Relaxed structures from a DFT study of interstitial H near the interface of monoclinic ZrO2(001) on amorphous SiO2

They can include metastable forms and reference structures, such as a clean host or a free molecule. Learned potentials proposed many of the starting structures, and made any amorphous part.

A periodic cell (HO178Si39Zr50, net moment 1 μB), relaxed in r2SCAN:
268
Lattice="11.5549 0 0 0.1303 11.6515 0 0 0 26.6745" pbc="T T T"
O 10.604 1.857 0.115
O 0.555 4.128 0.056
O 2.901 8.721 0.094
O 8.027 8.917 0.107
O 3.478 11.42 0.07
O 1.188 6.816 0.205
O 6.218 4.195 0.279
O 2.789 2.297 0.491
O 9.751 5.357 0.549
O 0.598 9.398 0.493
O 7.506 0.278 0.634
Zr 5.732 11.498 0.688
O 5.473 7.078 0.773
Zr 3.54 6.828 0.988
Zr 10.089 9.086 0.978
Zr 7.823 4.53 1.226
Zr 0.806 2.261 1.251
Zr 9.192 0.806 1.415
Zr 4.776 3.23 1.38
Zr 0.144 5.641 1.595
Zr 2.433 10.19 1.559
Zr 6.872 8.041 1.665
O 1.21 0.327 1.807
O 8.388 2.725 1.813
O 3.648 4.926 1.754
O 5.953 9.823 1.922
O 10.748 7.437 2.031
O 5.5 1.471 2.366
O 10.203 10.783 2.424
O 7.814 6.224 2.468
O 0.913 3.821 2.564
O 3.316 8.452 2.588
O 8.693 8.74 2.736
O 10.91 1.755 2.779
O 6.322 4.074 2.808
O 1.74 6.334 2.82
O 3.916 11.052 2.779
O 3.535 2.873 3.225
O 8.192 0.564 3.316
O 10.431 5.186 3.256
O 1.24 9.818 3.284
O 5.931 7.655 3.501
Zr 0.217 0.011 3.701
Zr 7.182 2.337 3.715
Zr 2.653 4.658 3.736
Zr 9.578 7.03 3.744
Zr 4.89 9.421 3.77
Zr 4.009 1.079 4.024
Zr 1.791 8.004 4.149
Zr 8.744 10.375 4.073
Zr 10.956 3.397 4.186
Zr 6.383 5.734 4.183
O 1.965 0.762 4.45
O 8.947 3.117 4.501
O 4.355 5.449 4.498
O 6.736 10.1 4.546
O 11.321 7.603 4.615
O 5.865 1.274 5.065
O 1.337 3.667 5.141
O 10.568 10.673 5.11
O 8.289 5.994 5.151
O 3.659 8.309 5.189
O 11.28 1.48 5.399
O 6.591 3.891 5.377
O 9.03 8.479 5.424
O 4.392 10.78 5.388
O 2.082 6.128 5.458
H 7.922 0.962 5.691
O 8.17 0.026 5.918
O 3.632 2.085 5.92
O 1.353 9.075 5.938
O 10.588 4.417 6.004
O 6 6.684 6.081
Zr 1.654 1.74 6.34
Zr 8.527 4.029 6.362
Zr 3.967 6.388 6.426
Zr 10.937 8.662 6.407
Zr 6.223 11.013 6.372
Zr 5.403 2.756 6.74
Zr 10.109 0.429 6.825
Zr 0.78 5.083 6.825
Zr 7.763 7.381 6.828
Zr 3.107 9.697 6.788
O 2.187 11.528 7.119
O 9.152 2.244 7.242
O 4.439 4.567 7.202
O 6.824 9.223 7.181
O 11.429 6.902 7.302
O 6.252 1.018 7.71
O 10.996 10.335 7.718
O 1.658 3.366 7.769
O 8.622 5.677 7.819
O 4.032 8.01 7.82
O 0.136 1.254 8.041
O 7.089 3.595 8.044
O 4.807 10.575 7.995
O 2.48 5.936 8.105
O 9.438 8.231 8.101
O 8.874 0.031 8.542
O 4.294 2.421 8.572
O 1.998 9.329 8.555
O 11.23 4.723 8.688
O 6.699 7.069 8.739
Zr 8.003 1.859 8.977
Zr 3.365 4.222 9.038
Zr 5.721 8.861 9.021
Zr 1.132 11.164 8.987
Zr 10.318 6.546 9.147
Zr 4.743 0.598 9.349
Zr 0.166 2.911 9.447
Zr 9.455 9.886 9.425
Zr 7.168 5.227 9.477
Zr 2.52 7.585 9.518
O 2.748 0.2 9.771
O 7.464 9.56 9.827
O 5.155 4.895 9.945
O 9.731 2.383 9.994
O 0.539 7.132 10.008
O 6.64 0.833 10.321
O 11.336 10.191 10.285
O 2.033 3.187 10.376
O 9.025 5.405 10.472
O 4.451 7.786 10.465
O 0.485 0.971 10.641
O 7.414 3.299 10.602
O 5.199 10.296 10.594
O 2.872 5.624 10.709
O 9.774 7.961 10.82
O 4.353 1.642 11.134
O 2.122 8.936 11.169
O 9.032 11.056 11.199
O 11.339 3.901 11.335
Zr 2.333 1.206 11.633
O 6.763 6.172 11.613
Zr 9.287 3.643 11.685
Zr 4.76 5.951 11.72
Zr 7.123 10.532 11.702
Zr 0.116 8.325 11.798
Zr 6.18 2.211 11.862
Zr 10.821 11.637 11.925
Zr 3.873 9.54 11.976
Zr 1.571 4.63 12.11
Zr 8.485 7.085 12.485
O 7.612 8.832 12.491
O 3.07 11.238 12.457
O 5.039 3.864 12.593
O 1.49 6.944 12.643
O 11.055 9.915 12.788
O 9.701 1.66 12.937
O 2.566 2.911 12.943
O 7.261 0.685 12.974
O 7.665 3.096 13.138
O 4.025 7.789 13.101
O 0.701 0.635 13.248
O 9.446 4.965 13.189
O 5.511 10.601 13.178
O 10.581 7.115 13.286
O 3.314 5.455 13.367
Si 4.028 3.097 13.634
O 4.783 1.584 13.695
O 0.488 4.833 13.735
Si 2.736 6.947 13.672
Si 8.291 1.724 13.75
Si 10.681 5.624 14.032
Si 5.051 0.04 14.328
O 1.588 9.885 14.344
O 8.175 6.987 14.48
Si 0.839 11.361 14.562
O 3.922 3.546 15.137
O 2.291 7.464 15.149
O 10.883 11.107 15.144
O 3.949 11.1 15.152
O 8.209 1.698 15.375
O 6.143 0.255 15.487
O 10.501 5.412 15.63
Si 1.613 8.863 15.623
O 9.056 9.192 15.649
O 1.533 0.374 15.81
Si 8.342 7.736 15.886
O 11.624 8.738 16.075
Si 10.442 9.867 16.107
Si 6.896 1.397 16.331
Si 2.933 11.184 16.388
O 6.001 2.749 16.543
O 6.885 7.913 16.542
Si 4.607 3.599 16.584
O 2.477 9.657 16.758
O 4.773 5.175 16.892
O 9.18 6.98 17.081
Si 10.384 5.905 17.163
O 3.446 0.302 17.642
O 3.511 2.966 17.578
O 0.224 6.589 17.62
O 10.306 10.451 17.592
O 4.657 7.752 17.737
O 7.22 0.779 17.79
Si 6.162 8.377 17.892
Si 4.255 6.201 18.04
O 6.381 9.97 17.979
O 10.131 4.754 18.319
O 2.678 6.078 18.285
Si 3.087 1.675 18.437
O 1.511 1.668 18.761
Si 7.079 11.175 18.808
Si 1.229 6.452 18.872
Si 10.132 10.725 19.161
O 6.723 7.764 19.3
O 5.056 5.719 19.358
O 10.791 0.43 19.538
O 8.53 10.812 19.459
O 1.31 7.838 19.68
O 3.999 1.736 19.752
Si 10.824 4.443 19.786
O 0.653 5.291 19.843
Si 0.39 1.492 19.923
O 10.833 9.527 20.004
O 5.989 11.486 19.962
O 11.176 2.897 20.055
Si 6.22 6.491 20.16
O 7.465 5.509 20.409
O 1.829 10.246 20.514
Si 0.727 9.043 20.557
Si 4.843 0.803 20.756
O 9.872 4.87 21.028
O 1.187 1.022 21.279
O 3.692 0.011 21.622
O 5.849 1.758 21.574
Si 8.398 5.033 21.64
O 5.548 6.88 21.593
Si 2.215 11.353 21.653
O 5.284 4.256 22.066
O 0.56 8.594 22.11
O 7.796 3.61 22.209
Si 6.285 3.037 22.436
Si 5.098 5.753 22.668
O 8.364 6.198 22.792
O 1.74 10.713 23.089
O 3.597 5.873 23.191
Si 0.767 9.437 23.475
O 6.084 2.514 23.964
O 6.06 5.885 23.965
O 10.892 9.921 24.033
Si 7.465 6.644 24.085
O 7.214 8.219 24.321
O 10.206 0.716 24.404
O 1.715 4.733 24.413
O 11.355 2.998 24.482
O 3.552 1.45 24.636
Si 3.233 5.207 24.633
O 1.359 8.487 24.644
O 8.379 10.485 24.551
O 10.788 5.518 24.818
Si 9.902 10.868 24.869
Si 4.825 2.453 24.957
O 4.15 3.914 25.006
Si 0.341 4.387 25.122
Si 11.196 1.619 25.268
Si 7.37 9.483 25.346
O 8.221 6.071 25.409
O 1.135 1.042 25.699
O 3.464 6.249 25.791
Si 9.781 6.253 25.844
O 6.034 10.268 25.776
Si 2.766 1.092 26.015
O 10.23 7.768 26.059
Si 1.402 8.3 26.244
O 5.259 1.85 26.415
O 10.053 10.865 26.488

A periodic cell (HO178Si39Zr50, charge +1), relaxed in HSE06:
268
Lattice="11.5549 0 0 0.1303 11.6515 0 0 0 26.6745" pbc="T T T"
O 10.595 1.854 0.145
O 0.542 4.127 0.087
O 2.891 8.716 0.12
O 8.017 8.911 0.123
O 3.477 11.427 0.097
O 1.184 6.816 0.238
O 6.228 4.187 0.358
O 2.803 2.305 0.547
O 0.594 9.388 0.524
O 9.729 5.357 0.562
O 7.508 0.277 0.669
Zr 5.751 11.491 0.659
O 5.471 7.086 0.817
Zr 3.548 6.833 0.996
Zr 10.084 9.085 0.996
Zr 0.802 2.263 1.26
Zr 7.831 4.524 1.28
Zr 9.194 0.799 1.435
Zr 4.773 3.224 1.418
Zr 0.135 5.647 1.609
Zr 2.427 10.193 1.564
Zr 6.868 8.06 1.685
O 1.202 0.326 1.811
O 3.665 4.939 1.805
O 8.379 2.714 1.861
O 5.9 9.813 1.901
O 10.733 7.428 2.056
O 5.502 1.488 2.399
O 10.195 10.797 2.444
O 7.796 6.229 2.494
O 0.908 3.83 2.578
O 3.3 8.457 2.604
O 10.921 1.769 2.782
O 1.723 6.333 2.843
O 8.692 8.743 2.754
O 3.888 11.061 2.802
O 6.363 4.056 2.876
O 8.198 0.572 3.333
O 3.551 2.883 3.264
O 10.407 5.174 3.264
O 1.251 9.829 3.296
O 5.93 7.657 3.526
Zr 0.22 0.009 3.68
Zr 7.203 2.322 3.729
Zr 2.651 4.666 3.732
Zr 9.573 7.041 3.744
Zr 4.864 9.43 3.759
Zr 3.994 1.074 4.031
Zr 8.735 10.399 4.124
Zr 10.942 3.403 4.177
Zr 6.367 5.756 4.197
Zr 1.776 8.016 4.154
O 1.947 0.805 4.442
O 4.367 5.434 4.521
O 6.709 10.124 4.482
O 8.935 3.059 4.559
O 11.316 7.619 4.62
O 5.883 1.331 5.066
O 1.3 3.67 5.14
O 10.618 10.662 5.09
O 8.267 5.99 5.157
O 3.646 8.326 5.194
O 11.245 1.475 5.382
O 6.673 3.796 5.439
O 9.041 8.455 5.424
O 4.403 10.802 5.365
O 2.095 6.117 5.452
O 3.615 2.064 5.941
O 10.576 4.43 5.995
O 1.356 9.063 5.955
O 8.342 11.403 5.988
O 6 6.664 6.095
Zr 1.61 1.748 6.322
Zr 6.294 11.062 6.286
Zr 8.554 4.091 6.385
Zr 3.96 6.409 6.416
Zr 10.94 8.682 6.398
Zr 9.998 0.43 6.701
Zr 5.344 2.776 6.738
Zr 0.787 5.092 6.81
Zr 7.755 7.415 6.82
Zr 3.118 9.732 6.774
O 6.785 9.227 7.137
O 2.141 11.537 7.076
O 9.038 2.25 7.209
O 4.4 4.569 7.178
O 11.427 6.9 7.279
O 6.266 1.061 7.699
O 10.894 10.386 7.724
O 1.651 3.376 7.757
O 8.623 5.714 7.815
O 4.024 8.04 7.805
O 0.077 1.281 8.003
O 4.824 10.617 7.957
O 7.077 3.685 8.05
O 2.482 5.955 8.086
O 9.457 8.221 8.087
H 8.022 11.29 8.33
O 2.007 9.379 8.546
O 8.74 0.024 8.575
O 4.324 2.464 8.581
O 11.229 4.723 8.653
O 6.723 7.13 8.733
Zr 1.106 11.212 8.927
Zr 7.931 2.025 8.978
Zr 3.355 4.25 9.024
Zr 5.716 8.907 8.974
Zr 10.34 6.527 9.107
Zr 4.734 0.618 9.32
Zr 0.162 2.91 9.422
Zr 7.155 5.308 9.498
Zr 2.518 7.622 9.49
Zr 9.531 9.751 9.511
O 2.725 0.278 9.689
O 7.48 9.66 9.736
O 9.695 2.426 9.929
O 5.144 4.955 9.908
O 0.537 7.154 9.98
O 6.645 0.896 10.29
O 11.385 10.215 10.273
O 2.024 3.214 10.35
O 4.451 7.825 10.427
O 9.03 5.443 10.459
O 0.473 0.996 10.614
O 7.395 3.361 10.591
O 5.213 10.32 10.552
O 2.869 5.644 10.689
O 9.792 8.014 10.764
O 4.353 1.629 11.108
O 2.142 8.89 11.16
O 9.069 11.015 11.195
O 11.328 3.899 11.292
Zr 2.342 1.21 11.586
O 6.753 6.189 11.583
Zr 9.29 3.662 11.657
Zr 4.743 5.969 11.69
Zr 7.135 10.56 11.652
Zr 6.169 2.224 11.848
Zr 0.157 8.313 11.788
Zr 3.902 9.528 11.936
Zr 10.85 11.625 11.919
Zr 1.57 4.623 12.082
O 3.046 11.209 12.336
O 7.589 8.835 12.391
O 5.036 3.879 12.546
Zr 8.462 7.096 12.493
O 1.48 6.929 12.648
O 11.089 9.895 12.751
O 7.258 0.687 12.924
O 9.7 1.647 12.887
O 2.573 2.911 12.901
O 4.032 7.758 13.043
O 7.678 3.084 13.088
O 5.501 10.618 13.126
O 0.708 0.612 13.23
O 9.418 4.967 13.164
O 10.559 7.096 13.22
O 3.307 5.439 13.327
O 4.806 1.61 13.64
Si 4.029 3.12 13.6
Si 2.747 6.934 13.65
Si 8.297 1.715 13.709
O 0.462 4.811 13.672
Si 10.67 5.613 13.991
Si 5.06 0.063 14.28
O 1.61 9.879 14.319
O 8.148 7.017 14.451
Si 0.841 11.34 14.549
O 3.941 3.551 15.106
O 2.334 7.467 15.12
O 10.887 11.067 15.119
O 3.93 11.175 15.086
O 8.206 1.693 15.328
O 6.152 0.257 15.435
O 10.516 5.416 15.588
Si 1.659 8.865 15.602
O 9.102 9.143 15.657
O 1.514 0.356 15.802
Si 8.338 7.717 15.888
O 0.125 8.733 16.071
Si 10.477 9.838 16.11
Si 6.9 1.39 16.299
Si 2.945 11.201 16.352
O 6.003 2.738 16.513
O 6.89 7.925 16.539
Si 4.611 3.591 16.565
O 2.545 9.659 16.71
O 4.762 5.161 16.889
Si 10.378 5.862 17.138
O 9.148 6.904 17.053
O 3.513 2.949 17.546
O 3.451 0.306 17.609
O 0.196 6.571 17.612
O 10.339 10.418 17.59
O 7.22 0.755 17.745
O 4.656 7.734 17.717
Si 6.152 8.366 17.892
Si 4.235 6.192 18.031
O 6.368 9.956 17.99
O 10.138 4.696 18.275
O 2.655 6.086 18.263
Si 3.091 1.669 18.42
O 1.52 1.657 18.752
Si 7.083 11.171 18.789
Si 1.204 6.433 18.862
Si 10.141 10.711 19.154
O 6.704 7.741 19.294
O 5.02 5.712 19.355
O 8.538 10.809 19.424
O 10.801 0.416 19.515
O 4.007 1.724 19.729
O 1.268 7.807 19.689
Si 10.813 4.406 19.757
O 0.634 5.262 19.819
Si 0.398 1.471 19.91
O 11.18 2.871 20.048
O 10.824 9.523 20.022
O 6.014 11.507 19.95
Si 6.19 6.474 20.154
O 7.426 5.484 20.4
O 1.828 10.202 20.52
Si 0.711 9.018 20.572
Si 4.843 0.797 20.743
O 9.839 4.838 20.979
O 1.19 0.985 21.26
O 5.82 1.754 21.587
Si 8.378 5.013 21.615
O 5.52 6.867 21.586
Si 2.22 11.322 21.639
O 3.823 11.641 21.592
O 5.27 4.25 22.095
O 0.546 8.581 22.128
O 7.779 3.599 22.206
Si 6.271 3.027 22.445
Si 5.091 5.752 22.677
O 8.363 6.187 22.76
O 1.753 10.692 23.084
O 3.599 5.869 23.225
Si 0.775 9.428 23.484
O 6.08 2.501 23.976
O 6.069 5.907 23.958
Si 7.483 6.647 24.056
O 10.912 9.926 24.059
O 7.24 8.222 24.314
O 10.224 0.713 24.439
O 11.333 3.012 24.514
O 1.732 4.702 24.455
O 8.398 10.481 24.568
O 3.551 1.463 24.675
Si 3.244 5.197 24.659
O 1.357 8.488 24.669
O 10.818 5.54 24.853
Si 9.918 10.865 24.89
Si 4.833 2.455 24.979
O 4.175 3.919 25.046
Si 0.346 4.39 25.15
Si 11.192 1.635 25.298
Si 7.388 9.475 25.346
O 8.242 6.074 25.376
O 1.141 1.1 25.758
O 3.459 6.234 25.828
O 6.056 10.275 25.771
Si 9.778 6.254 25.857
Si 2.778 1.112 26.058
O 10.224 7.765 26.106
Si 1.393 8.295 26.266
O 5.258 1.852 26.444
O 10.049 10.854 26.514

A periodic cell (HO178Si39Zr50, net moment 1 μB), relaxed in HSE06:
268
Lattice="11.5549 0 0 0.1303 11.6515 0 0 0 26.6745" pbc="T T T"
O 0.528 4.128 0.09
O 2.873 8.715 0.126
O 8.001 8.905 0.126
O 3.465 11.426 0.096
O 10.585 1.853 0.15
O 1.164 6.814 0.234
O 6.221 4.186 0.343
O 2.784 2.305 0.541
O 0.576 9.389 0.529
O 9.714 5.359 0.557
O 7.494 0.274 0.674
Zr 5.735 11.493 0.683
O 5.447 7.083 0.828
Zr 3.524 6.83 1.013
Zr 10.066 9.085 1.008
Zr 0.788 2.26 1.272
Zr 7.816 4.522 1.279
Zr 9.179 0.798 1.448
Zr 4.766 3.225 1.422
Zr 0.119 5.645 1.619
Zr 2.414 10.193 1.576
Zr 6.85 8.053 1.697
O 1.189 0.326 1.809
O 3.647 4.93 1.793
O 8.368 2.714 1.857
O 5.888 9.81 1.902
O 10.715 7.426 2.053
O 5.486 1.48 2.392
O 10.179 10.791 2.443
O 7.78 6.222 2.494
O 0.891 3.828 2.581
O 3.288 8.453 2.607
O 10.906 1.764 2.785
O 1.718 6.331 2.832
O 8.676 8.739 2.756
O 3.879 11.057 2.8
O 6.341 4.05 2.857
O 8.19 0.575 3.34
O 3.539 2.882 3.259
O 10.395 5.176 3.264
O 1.238 9.827 3.295
O 5.923 7.66 3.533
Zr 0.205 0.009 3.691
Zr 7.192 2.33 3.738
Zr 2.635 4.661 3.739
Zr 9.557 7.042 3.757
Zr 4.855 9.43 3.771
Zr 3.978 1.074 4.043
Zr 8.72 10.396 4.137
Zr 10.924 3.402 4.193
Zr 6.354 5.743 4.204
Zr 1.766 8.013 4.164
O 1.93 0.796 4.437
O 4.348 5.44 4.502
O 6.697 10.128 4.479
O 8.924 3.062 4.555
O 11.306 7.617 4.615
O 5.874 1.331 5.063
O 1.288 3.671 5.14
O 10.607 10.665 5.091
O 8.254 5.994 5.156
O 3.637 8.327 5.195
O 11.234 1.478 5.385
O 6.658 3.8 5.398
O 2.078 6.118 5.444
O 9.034 8.456 5.422
O 4.393 10.803 5.367
O 3.589 2.055 5.925
O 10.563 4.433 5.999
O 1.346 9.063 5.951
O 8.331 11.389 5.996
O 5.98 6.642 6.093
Zr 1.601 1.749 6.33
Zr 6.285 11.054 6.305
Zr 8.532 4.093 6.41
Zr 3.943 6.397 6.42
Zr 10.929 8.68 6.404
Zr 9.984 0.433 6.714
Zr 5.346 2.765 6.74
Zr 0.773 5.089 6.822
Zr 7.738 7.401 6.83
Zr 3.113 9.727 6.784
O 4.338 4.548 7.146
O 6.763 9.208 7.122
O 2.134 11.535 7.078
O 9.019 2.253 7.18
O 11.422 6.902 7.279
O 6.246 1.036 7.7
O 10.886 10.382 7.721
O 1.628 3.37 7.755
O 8.643 5.723 7.813
O 4.015 8.027 7.806
O 0.063 1.275 8.012
O 6.909 3.692 7.963
O 4.813 10.599 7.96
O 2.463 5.955 8.084
O 9.452 8.226 8.083
H 8.006 11.377 8.416
O 1.996 9.371 8.539
O 8.764 0.058 8.591
O 4.292 2.441 8.566
O 11.223 4.728 8.665
O 6.738 7.122 8.727
Zr 1.109 11.212 8.932
Zr 7.938 2.104 8.963
Zr 3.349 4.238 9.019
Zr 5.723 8.88 8.975
Zr 10.331 6.534 9.115
Zr 4.746 0.611 9.32
Zr 0.143 2.91 9.444
Zr 7.187 5.231 9.468
Zr 2.515 7.613 9.49
Zr 9.527 9.77 9.493
O 2.732 0.249 9.699
O 7.479 9.677 9.714
O 5.129 4.933 9.899
O 9.732 2.403 10.01
O 0.532 7.165 9.979
O 6.643 0.889 10.298
O 11.382 10.219 10.267
O 2.02 3.208 10.352
O 4.449 7.812 10.423
O 9.047 5.474 10.505
O 0.491 0.99 10.617
O 7.364 3.39 10.621
O 5.218 10.307 10.553
O 2.853 5.645 10.679
O 9.791 8.03 10.761
O 4.348 1.639 11.1
O 2.142 8.905 11.149
O 9.07 11.007 11.198
O 11.339 3.923 11.312
Zr 2.355 1.205 11.582
O 6.749 6.186 11.604
Zr 7.136 10.564 11.643
Zr 9.291 3.677 11.658
Zr 4.759 5.955 11.665
Zr 6.179 2.208 11.842
Zr 0.155 8.329 11.78
Zr 3.901 9.53 11.93
Zr 10.845 11.644 11.907
Zr 1.578 4.627 12.078
O 7.587 8.827 12.367
O 3.061 11.214 12.361
O 5.041 3.869 12.549
Zr 8.463 7.089 12.456
O 1.486 6.949 12.64
O 11.099 9.916 12.751
O 7.266 0.673 12.942
O 9.715 1.629 12.921
O 2.574 2.908 12.904
O 4.034 7.78 13.05
O 7.69 3.073 13.09
O 5.51 10.608 13.13
O 0.71 0.614 13.229
O 9.435 4.955 13.191
O 10.564 7.099 13.21
O 3.317 5.449 13.315
O 4.801 1.598 13.645
Si 4.034 3.111 13.591
Si 2.754 6.942 13.636
Si 8.304 1.706 13.716
O 0.489 4.833 13.688
Si 10.687 5.623 13.988
Si 5.06 0.052 14.276
O 1.608 9.873 14.318
O 8.149 7.02 14.436
Si 0.837 11.333 14.537
O 3.944 3.548 15.098
O 2.334 7.459 15.117
O 10.889 11.062 15.129
O 3.939 11.153 15.095
O 8.201 1.693 15.34
O 6.143 0.254 15.444
O 10.537 5.436 15.592
Si 1.654 8.854 15.593
O 9.094 9.143 15.664
O 1.515 0.349 15.793
Si 8.329 7.713 15.869
O 0.119 8.72 16.062
Si 10.476 9.829 16.106
Si 6.894 1.387 16.299
Si 2.938 11.187 16.344
O 5.996 2.735 16.526
O 6.88 7.925 16.53
Si 4.602 3.584 16.558
O 2.531 9.649 16.711
O 4.748 5.154 16.893
O 9.128 6.899 17.048
Si 10.369 5.873 17.135
O 3.499 2.94 17.536
O 3.435 0.292 17.611
O 0.171 6.594 17.639
O 10.344 10.401 17.593
O 7.213 0.752 17.75
O 4.647 7.728 17.713
Si 6.145 8.359 17.882
Si 4.22 6.188 18.027
O 6.358 9.95 17.994
O 10.132 4.699 18.27
O 2.638 6.087 18.262
Si 3.08 1.66 18.409
O 1.509 1.657 18.75
Si 7.076 11.166 18.788
Si 1.192 6.437 18.872
Si 10.136 10.703 19.151
O 6.692 7.733 19.287
O 4.998 5.711 19.357
O 8.532 10.8 19.421
O 10.792 0.411 19.514
O 3.998 1.719 19.719
O 1.27 7.803 19.711
Si 10.8 4.407 19.752
O 0.623 5.259 19.825
Si 0.387 1.47 19.906
O 11.165 2.869 20.043
O 10.819 9.52 20.028
O 6.01 11.504 19.954
Si 6.172 6.471 20.151
O 7.407 5.479 20.396
O 1.821 10.205 20.524
Si 0.705 9.019 20.581
Si 4.835 0.798 20.737
O 9.822 4.836 20.973
O 1.179 0.988 21.258
O 5.81 1.762 21.577
Si 8.361 5.016 21.612
O 5.504 6.867 21.583
Si 2.211 11.326 21.641
O 3.814 11.646 21.59
O 5.253 4.253 22.094
O 0.539 8.586 22.137
O 7.763 3.604 22.209
Si 6.254 3.031 22.446
Si 5.076 5.756 22.68
O 8.347 6.197 22.749
O 1.744 10.698 23.085
O 3.585 5.876 23.229
Si 0.764 9.437 23.493
O 6.06 2.497 23.971
O 6.06 5.91 23.953
Si 7.472 6.656 24.053
O 10.898 9.939 24.054
O 7.222 8.228 24.314
O 10.203 0.718 24.445
O 11.322 3.012 24.519
O 1.72 4.702 24.456
O 8.384 10.479 24.57
O 3.534 1.465 24.675
Si 3.23 5.202 24.666
O 1.343 8.498 24.675
O 10.808 5.541 24.851
Si 9.901 10.868 24.896
Si 4.816 2.455 24.982
O 4.164 3.923 25.035
Si 0.334 4.39 25.157
Si 11.179 1.634 25.305
O 8.236 6.077 25.363
Si 7.37 9.478 25.356
O 1.127 1.088 25.748
O 3.445 6.238 25.832
O 6.042 10.28 25.777
Si 9.77 6.259 25.857
Si 2.761 1.109 26.06
O 10.211 7.771 26.099
Si 1.375 8.296 26.275
O 5.244 1.854 26.443
O 10.035 10.852 26.516
